Relaxed point defects in Hf4N4AsTe (P-1)

Each is one defect in a periodic cell, named by the atoms that it adds and removes. Nearby atoms may have rearranged, and its site needn't be the most stable one. Unless it was free, the lattice is the bulk crystal's, which may come from another functional.

Hf in place of one Te atom (As8Hf33N32Te7, charge -2), loosely relaxed in r2SCAN:
80
Lattice="-9.0459 -2.0034 -6.1987 -1.8122 10.0506 6.1925 9.0482 6.0401 -6.2115" pbc="T T T"
N 1.795 4.032 -9.463
N -1.809 4.098 -9.351
N 0.019 6.062 -9.022
N -3.608 2.063 -8.657
Hf 0.037 8.111 -8.454
Hf 0.046 4.087 -8.308
Hf -3.679 4.162 -8.324
Te 5.462 8.349 -6.277
Te -5.434 -0.293 -6.212
Hf -3.484 2.032 -6.198
As -5.369 4.02 -6.194
As 1.748 4.772 -6.156
As 1.827 7.321 -6.214
Te -1.707 8.864 -6.208
Te 1.755 11.27 -6.242
As -1.798 12.852 -6.18
Hf -3.644 4.106 -4.053
Hf -3.662 8.077 -4.079
Hf 3.718 12.091 -4.061
Hf -3.523 -0.098 -3.98
Hf -7.274 -0.044 -3.96
Hf -7.143 4.037 -4.022
Hf 0.057 4.117 -3.998
Hf 3.593 8.071 -3.987
Hf -0.011 12.073 -3.961
Hf 0.034 8.085 -3.927
Hf 7.261 8.059 -3.935
Hf 3.637 4.044 -3.841
Hf -3.579 12.187 -3.841
N -3.575 1.999 -3.738
N -7.198 1.998 -3.377
N 0.01 2.044 -3.413
N -7.19 6.039 -3.393
N -3.603 6.102 -3.417
N -3.613 10.115 -3.406
N 3.636 10.088 -3.381
N 0.028 6.074 -3.298
N 3.646 6.066 -3.319
N 0.013 10.089 -3.28
N 7.263 10.057 -3.319
N 3.677 14.025 -3.288
N -9.013 4.04 -2.97
N -1.806 4.063 -2.978
N -5.384 -0.033 -2.903
N -5.363 4.008 -2.86
N -5.385 8.007 -2.882
N -1.802 8.072 -2.866
N 5.416 8.123 -2.868
N 1.832 12.109 -2.935
N 5.463 12.079 -2.865
N 1.82 4.021 -2.839
N 1.844 8.084 -2.801
N -1.808 12.116 -2.805
Hf -1.781 2.049 -2.374
Hf 1.796 1.941 -2.292
Hf -5.415 1.963 -2.331
Hf -9.015 6.038 -2.319
Hf -5.344 10.01 -2.254
Hf -5.327 6.041 -2.191
Hf -1.877 6.069 -2.226
Hf 1.857 6.061 -2.181
Hf -1.849 10.067 -2.214
Hf 1.901 10.13 -2.193
Hf 5.369 10.085 -2.175
Hf 1.826 14.079 -2.226
Hf 5.519 14.083 -2.218
As -0.032 1.316 -0.007
Te 0.022 5.274 -0.027
As -3.617 6.192 -0.033
As 3.659 9.948 -0.025
As -3.576 10.046 -0.023
Te 0.014 10.863 -0.025
Te 3.614 13.982 0.072
Hf 1.925 10.048 2.141
Hf -1.836 10.055 2.145
Hf -1.863 6.001 2.153
N -1.801 8.037 2.787
N 1.856 12.065 2.851
N 0.024 10.04 3.221
N -3.584 10.054 3.342

Hf in place of one Te atom (As8Hf33N32Te7, charge +1, atomic moments summing to 0.7 μB), relaxed in r2SCAN:
80
Lattice="-9.0459 -2.0034 -6.1987 -1.8122 10.0506 6.1925 9.0482 6.0401 -6.2115" pbc="T T T"
N 1.834 4.021 -9.53
N -1.822 4.05 -9.302
N 0.041 6.037 -9.079
N -3.776 2.036 -8.527
Hf 0.041 8.078 -8.465
Hf 0.138 4.067 -8.401
Hf -3.745 4.173 -8.419
Te 5.485 8.5 -6.302
Hf -3.927 1.867 -6.21
As -5.156 4.235 -6.166
As 1.62 4.73 -6.161
As 1.808 7.277 -6.238
Te -1.709 8.885 -6.238
Te 1.798 11.174 -6.231
As -1.796 12.862 -6.172
Hf -3.651 8.072 -4.107
Hf 3.591 8.096 -4.053
Hf 3.722 12.093 -4.056
Hf -7.26 -0.045 -4.005
Hf -7.179 4.044 -3.97
Hf 7.259 8.047 -3.956
Hf 0.051 8.09 -3.978
Hf 0.04 12.036 -4.014
Hf -3.537 -0.142 -3.949
Hf -3.706 4.099 -3.934
Hf 0.141 4.093 -3.9
Hf -3.508 12.188 -3.909
N -3.642 1.977 -3.757
Hf 3.643 4.003 -3.774
N -7.183 1.989 -3.399
N 0.038 2.019 -3.372
N -3.609 6.102 -3.374
N 3.621 6.082 -3.368
N -3.631 10.13 -3.421
N 3.649 10.098 -3.393
N -7.191 6.04 -3.344
N 0.059 6.079 -3.289
N 7.278 10.042 -3.344
N 0.022 10.074 -3.303
N 3.675 14.018 -3.238
N -1.793 4.054 -3.008
N -5.385 -0.051 -2.897
N -8.996 4.027 -2.936
N -5.381 8.006 -2.92
N -1.795 8.073 -2.921
N 5.409 8.117 -2.925
N -1.766 12.096 -2.873
N 1.836 12.096 -2.942
N 5.47 12.077 -2.872
N -5.381 4.016 -2.795
N 1.856 8.099 -2.845
N 1.843 4.01 -2.739
Hf -1.783 2.028 -2.38
Hf -5.438 1.925 -2.3
Hf -9.005 6.025 -2.259
Hf -5.343 9.965 -2.282
Hf -1.814 10.064 -2.257
Hf 1.796 1.893 -2.245
Hf -5.342 6.072 -2.159
Hf -1.86 6.099 -2.239
Hf 1.845 6.112 -2.202
Hf 1.921 10.117 -2.195
Hf 5.379 10.081 -2.198
Hf 1.833 14.05 -2.215
Hf 5.527 14.074 -2.178
As -0.045 1.322 -0.022
Te 0.113 5.385 -0.009
As -3.563 6.455 -0.021
Te -7.194 9.388 -0.012
As 3.64 9.961 -0.04
As -3.574 10.524 -0.029
Te -0.019 10.792 -0.034
Te 3.55 14.128 0.108
Hf 1.916 10.023 2.121
Hf -1.849 6.019 2.176
Hf -1.804 10.031 2.175
N -1.785 8.028 2.846
N 1.849 12.025 2.851
N 0.023 10.017 3.247
N -3.59 10.038 3.334

Hf in place of one Te atom (As8Hf33N32Te7, charge +3, atomic moments summing to 0.5 μB), loosely relaxed in r2SCAN:
80
Lattice="-9.0459 -2.0034 -6.1987 -1.8122 10.0506 6.1925 9.0482 6.0401 -6.2115" pbc="T T T"
N 1.826 4.093 -9.531
N -1.81 4.109 -9.42
N 0 6.085 -9.07
N -3.58 2.086 -8.667
Hf 0.078 4.113 -8.409
Hf -3.681 4.239 -8.441
Hf -0.072 8.118 -8.425
Te 5.539 8.241 -6.347
Te -5.497 0.657 -6.198
Hf -2.997 2.019 -6.228
As -5.27 4.75 -6.184
As 1.668 4.723 -6.183
As 1.678 7.261 -6.167
Te -1.836 8.866 -6.209
Te 1.734 11.142 -6.216
As -1.853 12.857 -6.19
N -3.128 2.106 -4.236
Hf 3.588 8.108 -4.085
Hf 3.691 12.092 -4.087
Hf -3.579 -0.069 -3.964
Hf -7.295 0.04 -3.969
Hf -3.623 8.054 -4
Hf 0.012 8.086 -3.965
Hf 7.278 8.072 -4.03
Hf -0.017 12.086 -4.002
Hf -7.225 4.046 -3.937
Hf -3.698 4.166 -3.935
Hf 0.14 4.154 -3.946
Hf -3.587 12.177 -3.88
Hf 3.671 4.035 -3.846
N 0.065 2.058 -3.436
N 3.656 6.085 -3.379
N -3.641 10.094 -3.378
N 3.621 10.105 -3.393
N 7.226 10.075 -3.377
N -7.293 2.046 -3.265
N -7.209 6.017 -3.262
N -3.626 6.096 -3.304
N 0.046 6.1 -3.27
N -0.001 10.098 -3.312
N -1.791 4.108 -2.961
N 5.415 8.137 -2.997
N -9.07 4.057 -2.93
N -1.809 8.069 -2.868
N 1.84 8.108 -2.891
N 1.808 12.127 -2.945
N 5.425 12.104 -2.894
N -5.341 0.126 -2.838
N -5.34 3.92 -2.788
N 1.86 4.058 -2.829
N -5.41 7.999 -2.832
N -1.816 12.124 -2.834
Hf -1.711 2.081 -2.455
Hf 1.799 1.959 -2.265
Hf -5.38 9.952 -2.252
Hf 1.849 10.116 -2.252
Hf 5.396 10.089 -2.264
Hf 1.825 14.086 -2.253
Hf -9.075 6.021 -2.219
Hf -1.847 6.075 -2.165
Hf 1.861 6.127 -2.215
Hf -1.827 10.077 -2.237
Hf 5.478 14.109 -2.221
Hf -5.361 6.03 -2.096
Hf -5.717 1.959 -1.989
As -3.565 9.841 -0.057
As 0.083 1.317 -0.025
Te 0.139 5.338 0.002
As -3.596 6.227 -0.017
As 3.67 9.307 -0.012
Te 0.043 10.815 -0.012
Te 3.565 13.429 0.042
Hf -1.886 6.044 2.139
Hf -1.796 10.036 2.165
Hf 1.855 9.988 2.226
N -5.427 8.045 2.836
N -1.831 8.061 2.824
N 1.854 12.045 2.88
N 0.01 10.03 3.285
N -3.63 10.08 3.313

Hf in place of one Te atom (As8Hf33N32Te7, charge -1, atomic moments summing to 0.5 μB), loosely relaxed in r2SCAN:
80
Lattice="-9.0459 -2.0034 -6.1987 -1.8122 10.0506 6.1925 9.0482 6.0401 -6.2115" pbc="T T T"
N 1.815 4.029 -9.501
N -1.813 4.088 -9.316
N 0.031 6.057 -9.05
N -3.645 2.054 -8.654
Hf 0.037 8.1 -8.46
Hf 0.1 4.083 -8.366
Hf -3.719 4.157 -8.354
Te 5.463 8.399 -6.278
Hf -3.616 1.992 -6.194
As -5.328 4.11 -6.188
As 1.66 4.754 -6.157
As 1.817 7.303 -6.219
Te -1.709 8.853 -6.215
Te 1.766 11.22 -6.245
As -1.805 12.853 -6.179
Hf -3.659 8.078 -4.089
Hf 3.723 12.09 -4.065
Hf -3.526 -0.104 -3.968
Hf -7.264 -0.036 -3.982
Hf -7.157 4.04 -4.008
Hf -3.683 4.095 -4.013
Hf 3.595 8.082 -4.006
Hf 0.007 12.053 -3.988
Hf 0.104 4.11 -3.936
Hf 0.039 8.087 -3.936
Hf 7.255 8.051 -3.936
Hf -3.571 12.188 -3.85
Hf 3.645 4.022 -3.819
N -3.596 1.991 -3.734
N -7.193 1.998 -3.382
N 0.022 2.037 -3.39
N -7.189 6.039 -3.378
N -3.606 6.101 -3.411
N -3.614 10.12 -3.413
N 3.642 10.091 -3.386
N 0.042 6.077 -3.282
N 3.635 6.068 -3.336
N 7.265 10.05 -3.326
N 0.019 10.083 -3.288
N 3.679 14.02 -3.278
N -9.009 4.035 -2.961
N -1.806 4.059 -2.996
N -5.386 -0.038 -2.901
N -5.382 8.007 -2.894
N -1.8 8.071 -2.882
N 5.408 8.12 -2.878
N 1.834 12.104 -2.945
N 5.467 12.08 -2.866
N -5.37 4.008 -2.837
N 1.834 4.016 -2.794
N 1.852 8.091 -2.811
N -1.793 12.111 -2.836
Hf -1.781 2.043 -2.369
Hf -5.426 1.947 -2.315
Hf 1.8 1.917 -2.269
Hf -9.012 6.034 -2.303
Hf -5.341 9.998 -2.262
Hf -5.33 6.054 -2.181
Hf -1.878 6.075 -2.231
Hf 1.858 6.084 -2.177
Hf -1.839 10.068 -2.231
Hf 1.91 10.129 -2.192
Hf 5.371 10.085 -2.179
Hf 1.84 14.065 -2.234
Hf 5.525 14.083 -2.209
As -0.04 1.319 -0.009
Te 0.052 5.3 -0.018
As -3.606 6.261 -0.033
Te -7.224 9.633 -0.018
As 3.657 9.971 -0.029
As -3.554 10.187 -0.025
Te 0.007 10.847 -0.029
Te 3.579 14.064 0.079
Hf 1.926 10.04 2.134
Hf -1.86 6.005 2.159
Hf -1.825 10.052 2.155
N -1.796 8.035 2.801
N 1.853 12.051 2.855
N 0.027 10.031 3.229
N -3.583 10.051 3.341

As in place of one Hf atom (As9Hf31N32Te8, charge -1), loosely relaxed in r2SCAN:
80
Lattice="-9.0459 -2.0034 -6.1987 -1.8122 10.0506 6.1925 9.0482 6.0401 -6.2115" pbc="T T T"
N 1.827 4.031 -9.557
N -1.798 4.04 -9.527
N -3.614 2.026 -9.118
N 0.026 6.049 -9.069
Hf -3.641 4.027 -8.442
Hf 0.047 4.044 -8.428
Hf 0.036 8.065 -8.436
Te -5.501 0.847 -6.264
Te -1.819 3.253 -6.225
As -5.439 4.763 -6.218
As 1.802 4.77 -6.217
As 1.829 7.311 -6.199
Te -1.814 8.832 -6.217
Te 1.824 11.316 -6.233
As -1.833 12.81 -6.217
Hf -7.201 0.003 -3.983
Hf -3.651 4.002 -3.998
Hf 0.01 4.044 -4.003
Hf 3.595 4 -4.001
Hf -7.207 4.05 -3.99
Hf -3.66 8.046 -4.011
Hf 0.039 8.037 -3.989
Hf 3.59 8.035 -3.989
Hf 7.279 8.037 -3.983
Hf -3.581 12.092 -3.996
Hf -0.017 12.056 -3.996
Hf 3.65 12.109 -4.011
As -3.586 0.008 -3.845
N -3.634 6.04 -3.375
N 3.615 6.018 -3.366
N -7.225 2.024 -3.315
N -3.62 2.028 -3.263
N -0.038 2.014 -3.328
N 0.003 6.04 -3.335
N -7.24 6.05 -3.334
N 0.022 10.04 -3.32
N 7.243 10.044 -3.313
N -3.621 10.066 -3.341
N 3.614 10.061 -3.343
N 3.621 14.074 -3.306
N -9.053 4.041 -2.92
N -5.432 4.031 -2.873
N 1.796 4.008 -2.924
N -1.822 4.051 -2.907
N -1.809 8.034 -2.937
N 5.429 8.029 -2.892
N -5.429 8.062 -2.86
N -1.798 12.063 -2.885
N 1.812 12.074 -2.915
N 5.427 12.05 -2.891
N -5.365 -0.003 -2.839
N 1.82 8.038 -2.843
Hf -1.847 6.051 -2.25
Hf -5.436 2.01 -2.195
Hf 1.78 1.997 -2.224
Hf -1.8 2.054 -2.193
Hf 1.835 6.02 -2.228
Hf -9.086 6.056 -2.248
Hf -5.399 6.055 -2.227
Hf -1.841 10.012 -2.239
Hf 5.398 10.027 -2.234
Hf -5.405 10.076 -2.2
Hf 1.834 10.071 -2.225
Hf 1.802 14.067 -2.231
Hf 5.429 14.067 -2.216
As -3.492 9.297 -0.074
As 0.001 1.263 0.018
Te -3.625 2.828 0.03
Te 0 5.279 -0.021
As -3.622 6.772 -0.033
As 3.631 9.312 -0.007
Te 0.011 10.875 0.002
Te 3.613 13.247 -0.008
Hf -1.842 6.017 2.207
Hf -1.899 10.049 2.202
Hf 1.818 10.054 2.217
N -1.84 8.039 2.851
N 1.809 12.052 2.897
N -0.023 10.045 3.29
N -3.701 10.06 3.373

As in place of one Hf atom (As9Hf31N32Te8, charge -3), loosely relaxed in r2SCAN:
80
Lattice="-9.0459 -2.0034 -6.1987 -1.8122 10.0506 6.1925 9.0482 6.0401 -6.2115" pbc="T T T"
N -1.794 4.035 -9.491
N 1.821 4.034 -9.498
N -3.634 2.014 -9.143
N 0.048 6.052 -8.973
N 3.663 6.037 -8.934
Hf -3.672 4.019 -8.49
Hf 0.087 8.098 -8.374
Hf 0.082 4.014 -8.34
Te -5.549 0.921 -6.246
Te -1.914 3.206 -6.227
As 1.794 4.037 -6.202
As -5.464 4.764 -6.243
As 1.824 8.082 -6.215
Te -1.849 8.933 -6.248
As -1.872 12.801 -6.183
Hf 0.06 3.999 -4.077
Hf 3.544 3.963 -4.062
Hf -3.65 8.043 -4.055
Hf 0.093 8.063 -4.096
Hf 3.559 8.059 -4.082
Hf -3.651 3.979 -3.98
Hf -7.198 4.07 -3.972
Hf -3.58 12.095 -3.971
Hf -0.026 12.072 -3.962
Hf 3.633 12.148 -3.985
Hf -7.201 -0.001 -3.919
Hf 7.312 8.037 -3.929
As -3.645 -0.016 -3.751
N 3.597 6.013 -3.464
N -0.034 1.982 -3.359
N -3.618 6.037 -3.398
N 0.035 6.033 -3.447
N 0.038 10.052 -3.391
N 3.613 10.083 -3.406
N -7.216 2.033 -3.313
N -7.227 6.055 -3.299
N -3.626 10.06 -3.349
N 7.266 10.053 -3.289
N -3.638 2.031 -3.206
N 3.6 14.079 -3.207
N -1.789 8.024 -3.024
N -1.807 4.042 -2.948
N 1.791 3.994 -2.923
N -9.031 4.066 -2.896
N 1.83 8.033 -2.904
N 5.424 8.031 -2.924
N -5.41 8.066 -2.909
N 1.799 12.062 -2.865
N 5.428 12.054 -2.909
N -5.438 4.06 -2.828
N -1.795 12.04 -2.836
Hf 1.835 6.02 -2.295
Hf -1.797 6.051 -2.325
Hf -1.846 9.969 -2.282
Hf 1.842 10.048 -2.275
Hf 5.395 10.02 -2.266
Hf 1.777 1.978 -2.235
Hf -1.802 2.063 -2.203
Hf -9.09 6.075 -2.228
Hf -5.365 6.084 -2.221
Hf -5.417 10.07 -2.215
Hf 5.422 14.053 -2.173
Hf -5.482 2.052 -2.115
Hf 1.745 14.036 -2.115
As -3.5 6.752 -0.057
As -3.578 9.293 -0.099
As 0.048 1.245 0.049
Te -3.514 2.848 0.038
Te 0.006 5.216 -0.041
Te -7.266 6.538 -0.004
As 3.684 9.302 -0.043
Te -0.001 9.849 -0.017
Te 3.661 13.135 0.023
Hf -1.823 6.014 2.222
Hf -1.931 10.016 2.212
Hf 1.825 10.028 2.207
N -1.853 8.029 2.892
N 1.785 12.021 2.876
N -0.042 10.033 3.271
N -3.721 10.051 3.408

As in place of one Hf atom (As9Hf31N32Te8, charge -5), loosely relaxed in r2SCAN:
80
Lattice="-9.0459 -2.0034 -6.1987 -1.8122 10.0506 6.1925 9.0482 6.0401 -6.2115" pbc="T T T"
As 1.472 5.844 -10.347
N -1.779 4.036 -9.59
N 1.759 4.026 -9.585
N -3.619 2.027 -9.23
N 0.058 6.036 -9.081
N 3.754 6.053 -8.793
Hf -3.631 4.021 -8.551
Hf 0.044 3.999 -8.372
Hf 0.119 8.099 -8.402
Te -1.873 3.065 -6.253
Te -5.302 0.948 -6.221
As 1.746 4.193 -6.217
As -5.366 4.826 -6.248
Te -1.824 7.297 -6.248
As 1.803 8.273 -6.217
As -1.812 11.871 -6.203
Hf 0.069 4.038 -4.056
Hf 3.525 3.988 -4.061
Hf 0.086 8.051 -4.085
Hf 3.552 8.093 -4.105
Hf 7.326 8.051 -4.053
Hf -0.083 12.041 -4.05
Hf -3.536 12.055 -4.066
Hf -3.648 4.024 -3.986
Hf -3.661 8.016 -4.043
Hf 3.618 12.152 -3.957
Hf -7.209 4.092 -3.931
Hf -3.667 0.023 -3.821
N 3.602 6.031 -3.476
N 0.05 6.053 -3.383
N -3.611 10.044 -3.398
N -0.005 10.036 -3.392
N 3.609 10.085 -3.391
N -0.007 2.028 -3.341
N -7.228 2.123 -3.302
N -3.607 2.057 -3.264
N -3.623 6.052 -3.335
N 7.27 10.05 -3.324
N -7.255 6.077 -3.237
N 3.626 14.082 -3.245
N -1.792 4.079 -2.951
N -1.801 8.035 -2.986
N 5.423 8.024 -3.028
N 1.795 4.03 -2.866
N -5.424 8.08 -2.904
N 1.831 8.063 -2.907
N -1.81 12.039 -2.857
N 1.773 12.073 -2.919
N -9.065 4.069 -2.822
N -5.408 4.091 -2.845
N 5.438 12.034 -2.835
Hf -1.799 6.071 -2.283
Hf 1.86 6.065 -2.277
Hf -1.854 9.984 -2.279
Hf 5.419 9.97 -2.286
Hf -5.44 10.12 -2.262
Hf 1.821 10.083 -2.283
Hf -5.532 2.027 -2.158
Hf 1.742 2.016 -2.157
Hf -1.784 2.079 -2.2
Hf -5.393 6.098 -2.196
Hf 5.467 14.048 -2.152
Hf 1.707 14.117 -2.177
Hf -9.138 6.054 -2.144
As -0.01 1.718 0
Te -3.555 2.927 -0.014
Te 0.042 5.709 -0.013
Te -7.209 6.741 0.016
As -3.543 6.723 -0.005
As -3.639 9.27 -0.01
As 3.556 9.381 -0.032
Te -0.031 10.309 -0.006
Te 3.56 13.216 -0.02
Hf -1.834 6.016 2.265
Hf -1.889 10.042 2.26
Hf 1.785 10.037 2.258
N -1.845 8.041 2.879
N 1.771 12.046 2.897
N -0.06 10.059 3.362
N -3.625 10.07 3.452

As in place of one Hf atom (As9Hf31N32Te8, charge -4, atomic moments summing to 0.5 μB), loosely relaxed in r2SCAN:
80
Lattice="-9.0459 -2.0034 -6.1987 -1.8122 10.0506 6.1925 9.0482 6.0401 -6.2115" pbc="T T T"
As 1.491 5.794 -10.305
N 1.777 4.048 -9.557
N -1.793 4.045 -9.533
N -3.624 2.037 -9.208
N 0.06 6.041 -9.082
N 3.748 6.057 -8.799
Hf -3.655 4.029 -8.514
Hf 0.123 8.108 -8.403
Hf 0.038 4.009 -8.341
Te -5.321 0.904 -6.238
Te -1.894 3.085 -6.236
As 1.767 4.183 -6.206
As -5.415 4.816 -6.234
Te -1.811 7.373 -6.246
As 1.809 8.228 -6.21
As -1.842 12.331 -6.205
Hf 0.069 4.04 -4.05
Hf 3.53 3.999 -4.064
Hf 0.085 8.05 -4.068
Hf 3.543 8.089 -4.095
Hf -3.657 4.037 -3.986
Hf -3.646 8.027 -4.04
Hf 7.29 8.044 -4.012
Hf -3.56 12.086 -4.026
Hf -0.056 12.061 -4.019
Hf 3.618 12.149 -3.969
Hf -7.204 4.091 -3.946
Hf -3.684 0.027 -3.849
N 3.595 6.035 -3.461
N 0.047 6.053 -3.366
N -3.6 10.062 -3.409
N -0.004 10.052 -3.413
N 3.609 10.091 -3.393
N -0.004 2.033 -3.343
N -7.224 2.136 -3.287
N -3.618 2.059 -3.286
N -7.249 6.08 -3.267
N -3.621 6.06 -3.335
N 7.262 10.047 -3.322
N 3.619 14.087 -3.264
N -1.8 4.076 -2.958
N -1.796 8.039 -2.96
N 5.413 8.031 -2.999
N 1.805 4.023 -2.872
N -5.415 8.083 -2.908
N 1.828 8.063 -2.892
N 1.778 12.083 -2.902
N -9.072 4.078 -2.829
N -5.411 4.098 -2.84
N 5.439 12.048 -2.842
N -1.802 12.061 -2.848
Hf -1.799 6.066 -2.273
Hf 1.851 6.056 -2.262
Hf -1.852 9.995 -2.279
Hf 5.413 9.99 -2.277
Hf -5.437 10.114 -2.27
Hf 1.826 10.084 -2.279
Hf -5.535 2.035 -2.154
Hf 1.768 2 -2.191
Hf -1.806 2.077 -2.235
Hf -9.115 6.077 -2.191
Hf -5.391 6.1 -2.196
Hf 1.734 14.125 -2.153
Hf 5.45 14.076 -2.192
As -0.02 1.325 -0.005
Te -3.53 2.911 -0.01
Te 0.032 5.421 -0.008
Te -7.233 6.712 0.015
As -3.526 6.747 -0.006
As -3.637 9.294 -0.026
As 3.563 9.373 -0.038
Te -0.03 10.239 -0.023
Te 3.62 13.181 -0.014
Hf 1.81 10.04 2.229
Hf -1.891 10.051 2.229
Hf -1.834 6.016 2.252
N -1.844 8.049 2.856
N 1.78 12.05 2.876
N -0.046 10.064 3.315
N -3.635 10.078 3.406

As in place of one N atom (As9Hf32N31Te8, charge +2), relaxed in r2SCAN:
80
Lattice="-9.0459 -2.0034 -6.1987 -1.8122 10.0506 6.1925 9.0482 6.0401 -6.2115" pbc="T T T"
N -1.791 4.063 -9.556
N 1.818 4.059 -9.579
N -3.562 2.044 -9.132
N -0.012 6.078 -9.124
Hf -3.59 4.062 -8.462
Hf 0.02 4.096 -8.457
Hf -0.021 8.068 -8.418
As 1.903 4.86 -6.291
Te -5.416 0.975 -6.216
Te -1.839 3.469 -6.173
As -5.604 4.771 -6.227
Te 5.324 7.069 -6.212
As 1.714 7.386 -6.21
Te -1.852 8.826 -6.202
Te 1.814 11.314 -6.243
As -1.794 12.761 -6.243
Hf -3.947 4.03 -4.153
Hf 0.294 4.088 -4.227
Hf 7.246 8.095 -4.086
Hf -3.568 12.111 -4.053
Hf -7.273 0.037 -4.028
Hf -3.578 0.057 -4.013
Hf 3.71 4 -4.043
Hf -0.015 8.032 -3.98
Hf 3.588 8.008 -4.03
Hf -3.643 8.059 -4.012
Hf -0.032 12.088 -4.015
Hf 3.623 12.11 -4.041
Hf -7.298 4.07 -3.904
N -3.531 5.89 -3.353
N -3.597 10.064 -3.374
N 3.595 10.054 -3.414
N -7.266 2.044 -3.3
N -3.524 2.164 -3.261
N -0.116 2.206 -3.299
N -0.137 5.887 -3.346
N 3.639 6.018 -3.336
N -7.259 6.095 -3.28
N -0.014 10.039 -3.333
N 7.212 10.06 -3.283
N -5.416 0.051 -2.969
N 1.893 4.015 -2.997
N -9.118 4.068 -2.891
N -5.381 8.04 -2.874
N 1.766 8.007 -2.89
N 5.418 8.054 -2.945
N -1.81 12.095 -2.899
N 1.81 12.099 -2.943
N 5.406 12.07 -2.929
N -5.494 4.035 -2.839
N -1.832 8.063 -2.826
Hf 1.865 6.019 -2.286
Hf -9.134 6.088 -2.259
Hf 1.827 10.081 -2.273
Hf 1.809 14.125 -2.289
Hf 5.442 14.077 -2.253
Hf -5.468 1.977 -2.193
Hf 1.774 2.035 -2.226
Hf -5.425 6.058 -2.183
Hf -1.9 6.181 -2.151
Hf 5.377 10.029 -2.248
Hf -5.368 10.093 -2.224
Hf -1.843 10.103 -2.212
Hf -1.77 1.881 -2.105
As -2.144 3.994 -0.26
Te 0.141 5.378 -0.053
Te 3.622 13.056 -0.064
As 0.1 1.188 -0.021
As -3.591 6.943 -0.023
As 3.581 9.304 -0.009
As -3.654 9.482 -0.007
Te -0.009 10.969 -0.001
Hf -1.899 6.008 2.159
Hf -1.861 10.091 2.162
Hf 1.837 10.079 2.215
N -5.423 8.101 2.826
N -1.849 8.078 2.775
N 1.847 12.06 2.921
N -3.612 10.058 3.333
N -0.055 10.115 3.26

As in place of one N atom (As9Hf32N31Te8, charge +4), loosely relaxed in r2SCAN:
80
Lattice="-9.0459 -2.0034 -6.1987 -1.8122 10.0506 6.1925 9.0482 6.0401 -6.2115" pbc="T T T"
N 1.798 4.042 -9.467
N -1.817 4.043 -9.363
N -3.648 2.025 -9.089
N -0.046 6.061 -9.022
Hf -3.694 4.016 -8.372
Hf -0.025 8.084 -8.431
Hf 0.001 4.036 -8.329
As 7.017 5.976 -6.384
As -1.675 12.794 -6.266
Te -5.603 0.792 -6.246
Te -1.848 3.098 -6.192
As -5.462 4.754 -6.222
As 1.851 4.832 -6.214
As 1.872 7.364 -6.212
Te -1.794 8.892 -6.215
Hf -3.84 0.016 -4.165
Hf -0.002 4.056 -4.065
Hf -7.202 4.019 -4.039
Hf -3.661 4.033 -4.044
Hf 3.582 3.992 -4.014
Hf 3.557 8.004 -4.013
Hf -3.621 8.062 -4.021
Hf 0.01 8.064 -3.99
Hf 3.622 12.08 -4.037
Hf -7.332 0.001 -3.907
Hf 7.188 7.991 -3.944
Hf -3.646 12.14 -3.942
Hf -0.011 12.084 -3.905
N -0.158 1.828 -3.354
N -7.202 6.021 -3.405
N -3.61 6.015 -3.411
N -0.018 6.025 -3.397
N 3.6 10.069 -3.408
N -3.496 1.843 -3.288
N -7.258 2.03 -3.275
N 3.577 5.994 -3.348
N 7.198 10.044 -3.329
N -3.628 10.076 -3.317
N 0.016 10.063 -3.286
N 1.74 3.933 -2.963
N -9.104 4.064 -3.008
N -5.467 0.003 -2.915
N -5.39 3.965 -2.914
N -1.819 4.049 -2.92
N -5.4 8.038 -2.887
N -1.807 8.049 -2.89
N 5.384 8.01 -2.894
N 5.405 12.026 -2.886
N -1.827 12.08 -2.87
N 1.864 12.13 -2.91
N 1.803 8.034 -2.849
Hf -9.076 6.052 -2.402
Hf 1.776 1.929 -2.347
Hf -5.39 6.04 -2.263
Hf 1.798 6.014 -2.253
Hf 5.432 13.913 -2.254
Hf -5.476 1.979 -2.178
Hf -1.834 2.205 -2.181
Hf -1.841 6.068 -2.247
Hf 5.374 9.997 -2.229
Hf -5.401 10.056 -2.22
Hf -1.845 10.062 -2.216
Hf 1.859 10.056 -2.242
Hf 1.788 14.123 -2.206
Te -7.378 5.712 -0.055
Te 0.064 11.066 -0.08
As 0.165 1.232 -0.037
Te -3.617 3.07 0.015
Te -0.006 5.146 -0.048
As -3.639 6.772 -0.034
As -3.652 9.321 0.026
As 3.641 9.29 -0.038
Te 3.645 13.101 -0.006
Hf -1.648 10.071 1.915
Hf -1.858 5.969 2.136
Hf 1.921 10.037 2.124
N -1.945 8.148 2.774
N -5.319 8.182 2.881
N 1.827 12.027 2.872
N 0.032 10.021 3.09
